Relaxed surfaces of Sn (I41/amd)

Miller indices refer to the conventional cell with roughly a = 5.8 Å, c = 3.2 Å. A slab's termination, or an adsorbate's site, needn't be the most stable one. Unless it was free, the lattice is the bulk crystal's, which may come from another functional.

A (312) slab (Sn26), relaxed in r2SCAN+rVV10:
26
Lattice="4.4307 0 0 -2.2676 10.1746 0 0 0 29.928" pbc="T T F"
Sn -0.712 8.046 7.729
Sn 2.901 2.75 8.013
Sn -0.041 5.269 8.455
Sn 1.418 8.97 9.512
Sn 0.678 1.458 9.563
Sn 1.984 4.5 10.471
Sn -1.015 7.137 10.757
Sn 2.391 0.413 11.846
Sn -0.36 2.947 11.994
Sn 0.815 6.368 13.148
Sn 2.345 9.016 13.208
Sn 1.358 2.171 14.335
Sn 2.984 4.752 14.446
Sn -0.359 8.086 15.482
Sn 3.535 0.492 15.593
Sn 0.28 3.821 16.72
Sn 1.811 6.47 16.78
Sn -1.445 9.891 17.934
Sn 2.502 2.25 18.082
Sn -0.791 5.7 19.171
Sn 0.641 8.337 19.457
Sn -0.215 1.205 20.365
Sn 1.208 3.868 20.416
Sn 2.666 7.569 21.473
Sn -0.276 10.088 21.915
Sn 3.338 4.792 22.199

A (321) slab (Sn22), relaxed in r2SCAN+rVV10:
22
Lattice="4.4307 0 0 1.5962 8.4782 0 0 0 29.0866" pbc="T T F"
Sn 4.102 7.174 7.318
Sn 4.518 3.279 7.589
Sn 2.181 5.164 8.358
Sn 1.124 0.851 8.881
Sn 5.249 7.404 10.046
Sn 4.024 3.708 10.512
Sn 2.437 1.446 11.48
Sn 3.023 6.278 11.749
Sn 1.366 4.008 12.947
Sn 0.225 0.465 13.294
Sn 4.604 6.62 14.33
Sn 3.585 2.987 14.757
Sn 1.938 0.664 15.793
Sn 2.393 5.599 16.139
Sn 0.736 3.329 17.338
Sn 5.753 8.161 17.606
Sn 4.166 5.899 18.575
Sn 2.941 2.203 19.04
Sn 1.039 0.278 20.205
Sn 1.579 4.443 20.729
Sn 3.672 6.328 21.498
Sn 4.088 2.433 21.768

A (101) slab (Sn12), relaxed in r2SCAN+rVV10:
12
Lattice="4.4307 0 0 0.5669 4.3943 0 0 0 28.9121" pbc="T T F"
Sn 1.76 3.496 7.344
Sn 3.37 1.015 7.787
Sn 0.551 2.432 9.959
Sn 2.252 0.032 10.519
Sn 3.801 1.394 12.795
Sn 1.605 3.359 13.35
Sn 2.721 0.445 15.562
Sn 0.525 2.41 16.117
Sn 2.074 3.772 18.393
Sn 3.775 1.372 18.953
Sn 0.956 2.789 21.125
Sn 2.566 0.308 21.568

A (411) slab (Sn32), relaxed in r2SCAN+rVV10:
32
Lattice="6.3028 0 0 0.325 6.6468 0 0 0 34.0328" pbc="T T F"
Sn 3.726 6.534 7.207
Sn 2.445 4.067 8.188
Sn 0.955 1.495 8.401
Sn 6.143 5.45 8.791
Sn 4.806 2.939 9.717
Sn 3.434 0.349 10.162
Sn 2.051 4.722 11.132
Sn 1.138 1.918 11.458
Sn 5.952 6.298 12.176
Sn 4.922 3.535 12.691
Sn 3.182 1.314 13.661
Sn 2.639 5.122 14.096
Sn 0.721 2.929 14.836
Sn 6.192 0.072 15.245
Sn 4.684 4.547 16.233
Sn 3.843 1.679 16.586
Sn 2.24 6.198 17.447
Sn 1.398 3.33 17.799
Sn 5.868 1.158 18.788
Sn 5.361 4.948 19.197
Sn 3.443 2.754 19.936
Sn 2.9 6.562 20.372
Sn 1.16 4.341 21.342
Sn 0.131 1.579 21.857
Sn 4.945 5.959 22.574
Sn 4.032 3.155 22.901
Sn 2.323 0.881 23.871
Sn 1.276 4.938 24.316
Sn 6.242 2.427 25.242
Sn 5.128 6.381 25.632
Sn 3.638 3.81 25.845
Sn 2.357 1.343 26.825

A (301) slab (Sn26), relaxed in r2SCAN+rVV10:
26
Lattice="5.8514 0 0 2.9257 5.5826 0 0 0 34.6291" pbc="T T F"
Sn 4.389 5.248 7.559
Sn 7.314 5.116 8.008
Sn 4.389 2.437 8.908
Sn 1.463 2.311 9.086
Sn 4.389 5.02 10.618
Sn 7.314 5.508 11.015
Sn 1.463 2.243 12.125
Sn 4.389 2.617 12.484
Sn 7.314 4.898 13.979
Sn 4.389 5.485 14.138
Sn 4.389 1.996 15.506
Sn 1.463 2.571 15.841
Sn 4.389 4.758 17.115
Sn 7.314 5.306 17.514
Sn 1.463 1.91 18.788
Sn 4.389 2.486 19.123
Sn 7.314 4.58 20.491
Sn 4.389 5.166 20.65
Sn 4.389 1.864 22.146
Sn 1.463 2.239 22.504
Sn 4.389 4.556 23.614
Sn 7.314 5.044 24.011
Sn 1.463 2.171 25.543
Sn 4.389 2.044 25.721
Sn 4.389 4.948 26.621
Sn 7.314 4.817 27.07

A (112) slab (Sn44), relaxed in r2SCAN+rVV10:
44
Lattice="4.4307 0 0 0 16.5501 0 0 0 30.56" pbc="T T F"
Sn 2.32 15.346 6.867
Sn 0.079 0.652 7.593
Sn 1.855 2.927 8.447
Sn 1.388 11.154 8.705
Sn 3.574 13.317 8.661
Sn 4.129 4.898 8.92
Sn 1.208 15.312 9.782
Sn 3.388 9.265 9.959
Sn 1.132 7.22 10.174
Sn 3.238 0.945 10.359
Sn 0.69 3.032 11.341
Sn 0.535 11.328 11.607
Sn 2.76 13.351 11.593
Sn 2.831 5.126 11.684
Sn 4.337 15.519 12.925
Sn 2.315 9.3 12.952
Sn 0.099 7.228 13.087
Sn 2.085 0.985 13.303
Sn 3.924 3.12 14.339
Sn 1.512 13.437 14.508
Sn 3.754 11.366 14.649
Sn 1.668 5.15 14.721
Sn 3.225 15.538 15.839
Sn 1.139 9.322 15.911
Sn 3.381 7.251 16.052
Sn 0.969 1.018 16.221
Sn 2.808 3.152 17.257
Sn 0.363 13.46 17.473
Sn 0.556 5.168 17.635
Sn 2.578 11.387 17.608
Sn 2.062 15.562 18.876
Sn 2.133 7.336 18.967
Sn 4.358 9.36 18.953
Sn 4.203 1.106 19.219
Sn 1.655 3.192 20.201
Sn 3.761 13.467 20.386
Sn 1.505 11.423 20.601
Sn 3.685 5.376 20.778
Sn 0.764 15.789 21.64
Sn 1.319 7.37 21.899
Sn 3.505 9.534 21.855
Sn 3.038 1.211 22.113
Sn 0.383 3.486 22.967
Sn 2.574 5.342 23.693

A (112) slab (Sn60), relaxed in r2SCAN+rVV10:
60
Lattice="4.4307 0 0 0 16.5501 0 0 0 36.48" pbc="T T F"
Sn 2.439 15.313 6.843
Sn 0.214 0.591 7.537
Sn 1.787 2.92 8.554
Sn 1.428 11.145 8.629
Sn 3.612 13.286 8.697
Sn 4.061 4.895 8.886
Sn 1.254 15.29 9.776
Sn 3.359 9.253 9.974
Sn 1.116 7.209 10.104
Sn 3.305 0.924 10.266
Sn 0.624 3.035 11.436
Sn 0.579 11.335 11.531
Sn 2.797 5.129 11.644
Sn 2.795 13.351 11.635
Sn 2.295 9.3 12.93
Sn 0.086 7.232 13.014
Sn 4.372 15.5 13.003
Sn 2.14 0.98 13.201
Sn 3.851 3.122 14.451
Sn 1.615 5.177 14.629
Sn 3.78 11.337 14.599
Sn 1.539 13.417 14.568
Sn 3.239 15.527 15.93
Sn 3.313 7.231 16.022
Sn 1.093 9.289 15.977
Sn 1.006 1.048 16.099
Sn 2.756 3.106 17.445
Sn 2.658 11.38 17.531
Sn 0.44 13.457 17.491
Sn 0.52 5.167 17.554
Sn 4.398 9.308 18.949
Sn 2.106 15.521 18.926
Sn 4.3 1.031 19.035
Sn 2.186 7.231 18.989
Sn 1.62 3.09 20.381
Sn 3.817 5.16 20.55
Sn 1.532 11.398 20.503
Sn 3.743 13.456 20.458
Sn 1.086 7.271 21.912
Sn 3.277 9.351 21.881
Sn 1.01 15.511 21.851
Sn 3.205 1.015 22.029
Sn 0.486 3.158 23.279
Sn 2.684 5.187 23.477
Sn 2.54 13.456 23.466
Sn 0.33 11.388 23.55
Sn 4.261 7.337 24.845
Sn 4.259 15.559 24.836
Sn 2.047 9.353 24.949
Sn 2.002 1.103 25.044
Sn 3.751 3.213 26.214
Sn 1.509 13.478 26.376
Sn 3.697 11.435 26.506
Sn 1.371 5.398 26.704
Sn 2.995 15.793 27.594
Sn 3.444 7.402 27.783
Sn 0.838 1.217 27.926
Sn 1.197 9.542 27.851
Sn 2.411 3.546 28.943
Sn 0.186 5.375 29.637

A (510) slab (Sn56), relaxed in r2SCAN+rVV10 with the first 26 atoms held:
56
Lattice="3.1697 0 0 0 29.8362 0 0 0 30.3456" pbc="T T F"
Sn 1.981 6.598 11.73
Sn 0.396 21.516 11.73
Sn 1.189 9.467 12.304
Sn 2.774 24.385 12.304
Sn 1.981 12.336 12.878
Sn 0.396 27.254 12.878
Sn 2.774 0.287 13.451
Sn 1.189 15.205 13.451
Sn 0.396 3.156 14.025
Sn 1.981 18.074 14.025
Sn 2.774 6.025 14.599
Sn 1.189 20.943 14.599
Sn 0.396 8.893 15.173
Sn 1.981 23.812 15.173
Sn 2.774 11.762 15.747
Sn 1.189 26.68 15.747
Sn 0.396 14.631 16.32
Sn 1.981 29.549 16.32
Sn 1.189 2.582 16.894
Sn 2.774 17.5 16.894
Sn 1.981 5.451 17.468
Sn 0.396 20.369 17.468
Sn 1.189 8.32 18.042
Sn 2.774 23.238 18.042
Sn 1.981 11.189 18.615
Sn 0.396 26.107 18.615
Sn 3.137 28.122 7.258
Sn 1.289 16.212 7.692
Sn 0.139 1.189 7.918
Sn 0.368 4.185 8.23
Sn 1.413 19.042 8.524
Sn 1.12 22.008 8.857
Sn 0.113 7.086 9.029
Sn 0.422 10.034 9.467
Sn 1.76 24.899 9.507
Sn 1.263 27.817 9.951
Sn 2.918 12.916 10.062
Sn 0.516 15.801 10.52
Sn 1.832 0.9 10.577
Sn 1.126 3.767 11.096
Sn 2.905 18.651 11.181
Sn 1.32 14.054 19.164
Sn 2.711 28.938 19.25
Sn 0.247 1.969 19.769
Sn 2.101 16.904 19.825
Sn 1.333 19.789 20.283
Sn 2.848 4.888 20.395
Sn 0.175 7.806 20.838
Sn 2.007 22.671 20.878
Sn 1.698 25.619 21.317
Sn 2.705 10.697 21.489
Sn 2.998 13.663 21.821
Sn 1.953 28.52 22.115
Sn 1.724 1.68 22.428
Sn 2.873 16.493 22.653
Sn 1.552 4.583 23.087

A (100) slab (Sn10), relaxed in r2SCAN+rVV10:
10
Lattice="3.1697 0 0 0 5.8514 0 0 0 25.9827" pbc="T T F"
Sn 2.875 1.463 7.197
Sn 0.295 4.389 7.197
Sn 2.017 1.463 10.074
Sn 1.153 4.389 10.074
Sn 2.792 1.463 12.991
Sn 0.378 4.389 12.991
Sn 2.017 1.463 15.909
Sn 1.153 4.389 15.909
Sn 2.875 1.463 18.785
Sn 0.295 4.389 18.785

A (510) slab (Sn28), relaxed in r2SCAN+rVV10 with the first 12 atoms held:
28
Lattice="3.1697 0 0 1.5849 14.9181 0 0 0 29.7719" pbc="T T F"
Sn 1.981 6.598 11.73
Sn 1.189 9.467 12.304
Sn 1.981 12.336 12.878
Sn 2.774 0.287 13.451
Sn 0.396 3.156 14.025
Sn 2.774 6.025 14.599
Sn 3.566 8.893 15.173
Sn 2.774 11.762 15.747
Sn 3.566 14.631 16.32
Sn 1.189 2.582 16.894
Sn 1.981 5.451 17.468
Sn 1.189 8.32 18.042
Sn 1.466 13.14 7.314
Sn 3.221 1.173 7.932
Sn 3.515 4.193 8.235
Sn 3.237 7.109 9.02
Sn 3.71 10.059 9.407
Sn 2.909 12.94 9.989
Sn 1.865 0.918 10.615
Sn 1.114 3.773 11.107
Sn 2.056 11.145 18.665
Sn 4.474 14.001 19.157
Sn 0.261 1.978 19.783
Sn 2.63 4.859 20.365
Sn 3.103 7.809 20.752
Sn 2.825 10.725 21.537
Sn 3.118 13.745 21.84
Sn 1.704 1.778 22.458

A (210) slab (Sn24), relaxed in r2SCAN+rVV10 with the first 10 atoms held:
24
Lattice="3.1697 0 0 0 13.084 0 0 0 29.9808" pbc="T T F"
Sn 1.189 2.617 12.374
Sn 0.396 9.159 12.374
Sn 1.981 5.234 13.682
Sn 2.774 11.776 13.682
Sn 0.396 1.308 14.99
Sn 1.189 7.85 14.99
Sn 2.774 3.925 16.299
Sn 1.981 10.467 16.299
Sn 1.189 0 17.607
Sn 0.396 6.542 17.607
Sn 3.09 11.563 7.219
Sn 1.492 7.624 8.531
Sn 0.023 1.09 8.623
Sn 1.337 10.37 9.635
Sn 0.126 3.831 9.812
Sn 2.892 6.565 11.016
Sn 1.761 13.043 11.049
Sn 2.994 9.2 18.932
Sn 1.862 2.593 18.964
Sn 1.459 5.328 20.169
Sn 0.248 11.873 20.346
Sn 0.093 1.535 21.45
Sn 1.562 8.069 21.357
Sn 1.664 10.679 22.762

A (411) slab (Sn24), relaxed in r2SCAN+rVV10 with the first 10 atoms held:
24
Lattice="6.3028 0 0 0.325 6.6468 0 0 0 29.4994" pbc="T T F"
Sn 5.812 6.344 11.997
Sn 5.052 3.427 12.321
Sn 3.096 1.325 13.293
Sn 2.661 5.056 13.616
Sn 0.705 2.954 14.588
Sn 6.248 0.038 14.912
Sn 4.617 4.582 15.883
Sn 3.857 1.666 16.207
Sn 2.226 6.211 17.178
Sn 1.465 3.295 17.502
Sn 2.336 3.917 7.472
Sn 0.862 1.478 8.28
Sn 6.28 5.421 8.51
Sn 4.564 2.973 9.304
Sn 3.461 0.212 9.678
Sn 2.024 4.635 10.596
Sn 1.12 1.824 11.164
Sn 5.833 1.168 18.336
Sn 5.254 5.003 18.903
Sn 3.492 2.78 19.822
Sn 2.389 0.018 20.195
Sn 0.998 4.217 20.989
Sn 6.09 1.514 21.22
Sn 4.942 5.721 22.028

A (321) slab (Sn22), relaxed in r2SCAN+rVV10:
22
Lattice="4.4307 0 0 1.5962 8.4782 0 0 0 30.5312" pbc="T T F"
Sn 3.824 2.593 7.757
Sn 1.598 4.555 8.392
Sn 1.609 0.554 8.86
Sn 5.348 7.128 9.695
Sn 3.919 3.823 10.512
Sn 2.403 1.447 11.527
Sn 2.988 6.414 11.757
Sn 1.362 4.017 12.934
Sn 0.171 0.469 13.262
Sn 4.642 6.586 14.364
Sn 3.572 3.038 14.779
Sn 1.888 0.674 15.753
Sn 2.414 5.605 16.167
Sn 0.858 3.244 17.269
Sn 5.694 8.173 17.597
Sn 4.068 5.776 18.774
Sn 3.057 2.265 19.004
Sn 3.137 8.367 20.019
Sn 1.708 5.063 20.836
Sn 3.851 3.158 21.671
Sn 5.458 7.635 22.139
Sn 1.636 1.119 22.775
